Relaxed surfaces of Ba2Nb2NO5 (I4/mmm)

Miller indices refer to the conventional cell with roughly a = 5.8 Å, c = 8.2 Å. A slab's termination, or an adsorbate's site, needn't be the most stable one. Unless it was free, the lattice is the bulk crystal's, which may come from another functional.

A (211) slab with Ba3O5 beyond the crystal's formula (Ba11N4Nb8O25), relaxed in r2SCAN:
48
Lattice="5.8073 0 0 -2.8763 9.6275 0 0 0 28.1653" pbc="T T F"
Ba -1.409 8.959 8.047
O 1.361 9.387 8.012
O 2.834 7.144 9.131
Ba 4.278 2.18 9.245
O 1.495 2.274 9.236
O 0.002 7.209 9.274
Nb 1.485 8.323 9.577
Ba 1.437 4.915 10.258
N 0.014 0.097 10.37
O 2.892 0.113 10.444
O 4.377 4.593 10.417
Nb 1.361 1.288 10.898
Ba -1.465 7.426 11.54
O 0.025 2.636 11.686
O 2.946 2.647 11.701
O 1.5 7.47 11.654
Nb 4.383 3.98 12.195
Ba 4.359 0.422 12.84
N 0.056 5.284 12.81
O 2.948 5.281 12.808
O 1.435 0.43 12.909
Nb 1.405 6.528 13.42
Ba 1.465 3.068 14.083
O 4.369 3.068 14.083
O 0.027 7.882 14.083
O 2.931 7.882 14.083
Nb -1.35 9.236 14.745
Ba -1.428 5.713 15.325
O 1.496 5.705 15.256
O -0.017 0.854 15.357
N 2.875 0.852 15.355
Nb 4.356 2.155 15.971
O -0.015 3.489 16.464
O 2.906 3.5 16.479
O -1.446 8.293 16.512
Ba 1.52 8.337 16.626
Nb 1.57 4.848 17.267
O 4.361 1.543 17.749
O 0.039 6.023 17.721
N 2.917 6.039 17.796
Ba 1.494 1.22 17.907
Nb -1.43 7.44 18.589
O 1.436 3.861 18.929
Ba 4.46 3.956 18.92
O 0.053 8.554 18.891
O 3.028 8.619 19.034
Ba 1.464 6.805 20.118
O -1.307 6.376 20.153

A (211) slab with Ba6O8 beyond the crystal's formula (Ba22N8Nb16O48), relaxed in r2SCAN:
94
Lattice="10.048 0 0 3.3248 11.1286 0 0 0 28.1653" pbc="T T F"
Ba 6.028 5.807 8.008
O 6.919 8.623 8.013
Ba 3.812 0.279 8.088
O 5.249 3.362 8.064
O 2.65 2.655 9.06
O 4.413 7.635 9.109
O 8.303 5.008 9.193
O 10.086 10.604 9.225
Ba 7.565 2.295 9.255
Ba 9.239 7.888 9.275
O 5.114 10.49 9.251
Nb 5.84 8.737 9.575
Nb 4.324 3.144 9.748
N 5.053 1.525 10.296
Ba 12.639 9.802 10.273
O 9.832 1.618 10.412
Ba 10.857 4.19 10.376
O 5.766 4.484 10.435
N 6.824 7.108 10.432
O 11.535 7.125 10.407
O 7.572 9.917 10.398
Nb 9.232 10.842 10.938
Nb 7.534 5.414 10.969
Ba 2.46 0.753 11.541
O 8.264 3.543 11.639
O 3.363 3.622 11.578
Ba 4.192 6.376 11.64
O 4.993 9.056 11.626
O 9.979 9.126 11.629
O 7.485 0.757 11.653
O 9.204 6.268 11.659
Nb 9.239 1.681 12.219
Nb 10.954 7.222 12.24
O 0.842 2.783 12.8
N 1.68 5.552 12.836
O 2.494 8.345 12.807
Ba 7.498 8.363 12.847
N 3.322 11.111 12.788
O 5.011 0.036 12.868
Ba 5.856 2.784 12.877
O 6.684 5.586 12.912
Nb 4.146 9.413 13.41
Nb 2.495 3.84 13.459
O 3.346 2.021 14.083
O 8.37 2.021 14.083
O 4.179 4.79 14.109
Ba 9.2 4.809 14.086
O 5.008 7.586 14.083
O 10.032 7.586 14.083
O 5.837 10.382 14.057
Ba 10.864 10.362 14.079
Nb 4.196 0.203 14.706
Nb 5.87 5.758 14.755
Ba 0.836 1.259 15.288
O 1.681 4.007 15.298
Ba 2.518 6.808 15.318
O 3.332 9.586 15.253
N 8.336 9.62 15.329
O 5.85 1.26 15.365
N 6.695 4.061 15.378
O 7.522 6.826 15.358
Nb 7.501 2.362 15.947
Nb 9.11 7.949 15.926
O 8.475 0.5 16.526
O 9.255 3.286 16.512
O 10.085 6.045 16.536
O 5.023 6.116 16.539
Ba 5.825 8.795 16.526
O 10.861 8.903 16.506
O 3.329 0.42 16.588
Ba 4.231 3.29 16.624
Nb 10.832 4.33 17.227
Nb 12.531 9.758 17.196
N 3.193 8.063 17.733
O 4.251 10.688 17.73
O 6.908 2.425 17.754
O 2.445 5.254 17.767
O 8.529 8.047 17.758
Ba 9.207 10.982 17.789
N 1.638 2.518 17.869
Ba 7.426 5.369 17.892
Nb 2.368 0.899 18.417
Nb 4.177 6.434 18.59
Ba 9.174 1.748 18.91
O 9.979 4.567 18.94
O 4.903 4.682 18.914
Ba 10.825 7.283 18.89
O 11.761 10.163 18.972
O 4.042 1.388 19.105
O 5.604 7.537 19.056
O 1.443 0.681 20.101
Ba 2.879 3.764 20.077
O 3.097 6.549 20.153
Ba 3.988 9.364 20.158

A (211) slab with Ba8Nb2O14 beyond the crystal's formula (Ba20N6Nb14O44), relaxed in r2SCAN:
84
Lattice="5.8073 0 0 0.0547 19.2551 0 0 0 28.1653" pbc="T T F"
Ba 4.31 2.425 7.955
O 1.088 2.415 8.106
O 2.692 0.319 9.099
O 4.276 4.692 9.125
Ba 1.509 5.044 9.136
O 1.414 14.66 9.196
Ba 4.456 14.253 9.252
Nb 1.51 1.562 9.776
O 5.449 2.387 10.324
O 2.637 2.864 10.428
O 1.517 7.47 10.421
O 2.878 12.399 10.366
O 4.52 17.006 10.44
Ba 1.535 17.109 10.409
Ba 4.375 7.51 10.503
O 0.074 12.455 10.502
Nb 1.541 13.627 10.757
Nb 4.466 4.07 11.017
Ba 1.499 10.228 11.424
O 1.28 0.481 11.482
N 0.087 5.217 11.497
Ba 4.319 0.321 11.645
O 3.014 5.353 11.587
N 2.972 14.935 11.612
O 4.411 9.85 11.668
O 0.068 14.924 11.695
Nb 4.356 16.119 12.144
Nb 1.478 6.603 12.191
Ba 4.406 12.676 12.738
O 4.326 3.128 12.826
O 0.057 17.576 12.847
O 2.907 17.555 12.802
O 0.042 7.831 12.865
O 2.939 7.853 12.883
O 1.537 12.641 12.899
Ba 1.423 3.081 12.96
Nb 4.472 9.254 13.464
Nb 1.514 18.844 13.558
N 2.861 0.906 14.041
O 5.779 0.901 14.066
O 1.475 5.695 14.083
Ba 4.378 5.695 14.083
N 0.088 10.484 14.125
O 2.977 10.489 14.099
Ba 1.502 15.323 14.083
O 4.406 15.323 14.083
Nb 1.49 11.801 14.607
Nb 4.285 2.136 14.702
Ba 1.526 8.309 15.205
O 0.01 3.537 15.282
O 2.907 3.559 15.301
O 4.431 8.262 15.34
O 2.947 13.07 15.318
O 1.467 18.004 15.266
O 0.097 13.09 15.364
Ba 4.405 17.969 15.428
Nb 1.471 4.787 15.974
Nb 4.455 14.526 16.021
O 4.346 1.54 16.498
Ba 4.438 11.068 16.52
O 2.936 15.721 16.47
O 5.743 6.037 16.578
N 5.84 15.71 16.553
Ba 1.45 1.162 16.741
N 2.862 6.173 16.668
O 1.67 10.909 16.684
Nb 4.29 7.32 17.148
Nb 1.463 17.018 17.409
O 1.433 3.92 17.745
Ba 4.382 3.88 17.662
O 0.313 8.526 17.737
O 4.291 13.639 17.725
O 2.93 18.19 17.663
O 3.308 9.003 17.842
Ba 1.469 13.536 17.757
O 0.125 18.246 17.799
Nb 1.439 9.828 18.39
Ba 4.355 16.392 18.913
Ba 1.44 6.346 19.029
O 4.48 6.698 19.04
O 1.589 15.985 18.969
O 0.257 11.071 19.067
O 1.861 8.975 20.06
Ba 4.446 8.965 20.21

A (211) slab with Ba6Nb2O14 beyond the crystal's formula (Ba18N6Nb14O44), relaxed in r2SCAN:
82
Lattice="5.8073 0 0 0.0547 19.2551 0 0 0 28.1653" pbc="T T F"
O 1.349 2.791 7.988
O 1.618 0.04 8.952
Ba 1.623 5.078 9.029
Ba 4.437 14.236 9.217
O 1.376 14.655 9.217
O 4.254 4.981 9.275
Nb 1.411 1.767 9.456
O 2.871 12.416 10.321
Ba 1.448 17.134 10.308
O 5.641 2.492 10.389
O 2.825 2.609 10.405
O 1.503 7.449 10.444
Ba 4.401 7.493 10.506
O 0.037 12.47 10.466
O 4.466 17.138 10.518
Nb 1.519 13.597 10.772
Nb 4.475 4.072 10.914
Ba 4.29 0.409 11.528
N 0.047 5.198 11.536
Ba 1.514 10.248 11.485
O 2.896 5.24 11.605
O 4.378 9.769 11.65
N 2.958 14.964 11.6
O 5.849 14.974 11.68
O 1.38 0.436 11.764
Nb 4.325 16.106 12.14
Nb 1.485 6.608 12.204
Ba 4.402 12.683 12.725
Ba 1.449 3.044 12.837
O 0.034 7.762 12.847
O 1.529 12.659 12.834
O 4.327 3.108 12.854
O 2.92 7.739 12.854
O 2.915 17.564 12.905
O 5.835 17.611 12.964
Nb 4.487 9.318 13.506
Nb 1.494 18.78 13.462
O 2.949 10.447 14
N 0.063 10.464 14.002
O 1.475 5.695 14.083
Ba 4.378 5.695 14.083
Ba 1.502 15.323 14.083
O 4.406 15.323 14.083
N 2.886 0.926 14.164
O 5.807 0.943 14.165
Nb 4.27 2.072 14.66
Nb 1.51 11.866 14.703
O 2.976 13.034 15.201
O 2.916 3.628 15.319
O 0.029 3.651 15.311
Ba 1.5 8.346 15.328
O 4.429 8.282 15.311
O 0.089 13.081 15.261
O 1.475 17.986 15.331
Ba 4.409 17.962 15.44
Nb 1.464 4.782 15.962
Nb 4.486 14.539 16.026
O 1.569 10.954 16.401
O 4.379 1.621 16.516
O 2.962 15.671 16.485
O 0.053 6.15 16.561
N 2.902 6.192 16.629
Ba 4.467 10.981 16.637
N 0.046 15.681 16.565
Ba 1.435 1.142 16.68
Nb 4.281 7.318 17.251
Nb 1.485 17.048 17.393
O 4.345 13.507 17.648
O 1.446 3.941 17.721
Ba 4.355 3.897 17.659
O 2.967 18.175 17.699
O 0.124 8.781 17.761
O 3.115 8.898 17.777
O 0.133 18.229 17.844
Ba 1.556 13.511 17.857
Nb 1.538 9.623 18.709
O 4.503 6.409 18.891
O 1.628 15.99 18.949
Ba 4.374 16.409 18.949
Ba 1.326 6.312 19.136
O 1.331 11.35 19.213
O 1.601 8.599 20.177

A (211) slab with Ba10Nb4O20 beyond the crystal's formula (Ba22N6Nb16O50), relaxed in r2SCAN:
94
Lattice="5.8073 0 0 0.0547 19.2551 0 0 0 28.1653" pbc="T T F"
Ba 1.56 18.578 8.047
O 4.311 19.03 7.989
Ba 4.342 9.021 8.064
O 1.589 9.429 8.12
O 5.783 16.773 9.123
O 1.481 2.277 9.226
O 0.038 7.152 9.208
O 4.215 11.6 9.17
Ba 4.308 2.2 9.267
O 2.931 7.243 9.269
Ba 1.465 11.809 9.252
O 2.979 16.829 9.292
Nb 1.448 8.276 9.616
Nb 4.457 17.995 9.561
Ba 1.49 4.874 10.318
Ba 4.397 14.654 10.265
N 0.02 0.081 10.38
O 2.89 0.099 10.421
O 4.343 4.592 10.435
O 5.76 9.674 10.404
O 1.427 14.163 10.412
Nb 1.388 1.32 10.894
Nb 4.399 11.025 10.969
Ba 1.495 17.074 11.524
Ba 4.368 7.416 11.567
O 2.908 12.153 11.596
O 0.017 2.606 11.686
O 2.903 2.6 11.697
O 1.489 7.494 11.654
O 5.771 12.179 11.676
O 4.447 17.078 11.661
Nb 4.427 4.026 12.231
Nb 1.569 13.692 12.243
Ba 4.347 0.436 12.813
N 0.039 5.267 12.817
O 2.921 5.273 12.822
O 0.067 14.892 12.815
N 2.978 14.876 12.766
O 1.445 0.415 12.922
Ba 1.493 10.036 12.864
O 4.341 10.014 12.868
Nb 1.431 6.549 13.446
Nb 4.379 16.199 13.446
Ba 1.475 3.049 14.044
O 1.5 12.671 14.04
O 4.362 3.092 14.125
O 0.027 7.882 14.083
O 2.931 7.882 14.083
Ba 4.387 12.714 14.121
O 0.055 17.509 14.083
O 2.958 17.509 14.083
Nb 4.431 9.214 14.719
Nb 1.537 18.82 14.719
O 4.417 15.348 15.243
O 1.521 5.749 15.298
Ba 4.369 5.727 15.301
O 2.941 10.49 15.343
N 5.823 10.496 15.348
N 2.884 0.887 15.399
O 5.795 0.871 15.35
Ba 1.515 15.327 15.352
Nb 4.293 2.071 15.923
Nb 1.435 11.737 15.935
O 0.091 3.584 16.489
O 4.373 8.269 16.511
O 0.037 13.157 16.479
O 2.959 13.163 16.468
O 1.47 17.94 16.504
O 2.954 3.61 16.569
Ba 1.494 8.347 16.599
Ba 4.422 17.944 16.641
Nb 1.463 4.739 17.196
Nb 4.474 14.444 17.271
O 1.519 11.171 17.73
O 2.971 15.664 17.744
O 4.435 1.6 17.754
O 0.102 6.089 17.761
Ba 4.372 10.889 17.847
N 5.842 15.682 17.786
Ba 1.465 1.109 17.9
Nb 4.414 7.487 18.549
Nb 1.459 17.023 18.604
Ba 4.397 3.954 18.914
O 2.931 8.521 18.897
O 4.381 13.487 18.939
Ba 1.554 13.563 18.898
O 2.938 18.189 18.873
O 1.647 4.163 18.995
O 5.824 8.611 18.958
O 0.133 18.245 19.043
O 4.273 6.334 20.046
Ba 1.52 6.742 20.101
Ba 4.357 16.44 20.118
O 1.605 15.988 20.176
